Relaxed crystal structures

Y3ScO6 (R-3), relaxed in r2SCAN+rVV10:
{"group": "R-3", "cell": {"a": 9.425, "c": 10.919}, "sites": [["Y", "18f", 0.0412, 0.267, 0.2056], ["Sc", "3a", 0, 0, 0], ["Sc", "3b", 0, 0, 0.5], ["O", "18f", 0.0278, 0.1858, 0.8798], ["O", "18f", 0.0271, 0.209, 0.4032]]}

Y3ScO6 (Ia-3), relaxed in r2SCAN+rVV10:
{"group": "Ia-3", "cell": {"a": 10.396}, "sites": [["Y", "24d", 0.9646, 0, 0.25], ["Sc", "8b", 0.25, 0.25, 0.25], ["O", "48e", 0.3858, 0.158, 0.3775]]}

Y3InO6 (R-3), relaxed in r2SCAN+rVV10:
{"group": "R-3", "cell": {"a": 9.5, "c": 11.027}, "sites": [["Y", "18f", 0.0408, 0.2666, 0.2063], ["In", "3a", 0, 0, 0], ["In", "3b", 0, 0, 0.5], ["O", "18f", 0.0264, 0.2133, 0.4026], ["O", "18f", 0.0281, 0.1874, 0.8753]]}

Y3InO6 (Ia-3), relaxed in r2SCAN+rVV10:
{"group": "Ia-3", "cell": {"a": 10.481}, "sites": [["Y", "24d", 0.9658, 0, 0.25], ["In", "8b", 0.25, 0.25, 0.25], ["O", "48e", 0.3887, 0.155, 0.3789]]}

Y3InO6 (Ibca), relaxed in r2SCAN+rVV10:
{"group": "Ibca", "cell": {"a": 10.441, "b": 10.483, "c": 10.52}, "sites": [["In", "8c", 0.9683, 0, 0.25], ["Y", "8d", 0.25, 0.9705, 0], ["Y", "8e", 0, 0.25, 0.9685], ["Y", "8b", 0.25, 0.25, 0.25], ["O", "16f", 0.3941, 0.1472, 0.3777], ["O", "16f", 0.3828, 0.3945, 0.1539], ["O", "16f", 0.1528, 0.3775, 0.3913]]}

BaY2MgO5 (Immm), relaxed in r2SCAN+rVV10:
{"group": "Immm", "cell": {"a": 3.758, "b": 5.761, "c": 11.326}, "sites": [["Ba", "2a", 0, 0, 0], ["Y", "4j", 0.5, 0, 0.2953], ["Mg", "2c", 0.5, 0.5, 0], ["O", "2d", 0.5, 0, 0.5], ["O", "8l", 0, 0.24, 0.3517]]}

BaY2MgO5 (Pnma), relaxed in r2SCAN+rVV10:
{"group": "Pnma", "cell": {"a": 12.279, "b": 5.685, "c": 7.06}, "sites": [["Ba", "4c", 0.9003, 0.25, 0.9227], ["Y", "4c", 0.2931, 0.25, 0.1228], ["Y", "4c", 0.0733, 0.25, 0.3962], ["Mg", "4c", 0.652, 0.25, 0.6904], ["O", "8d", 0.4334, 0.9942, 0.1675], ["O", "8d", 0.2263, 0.504, 0.3574], ["O", "4c", 0.1008, 0.25, 0.0725]]}
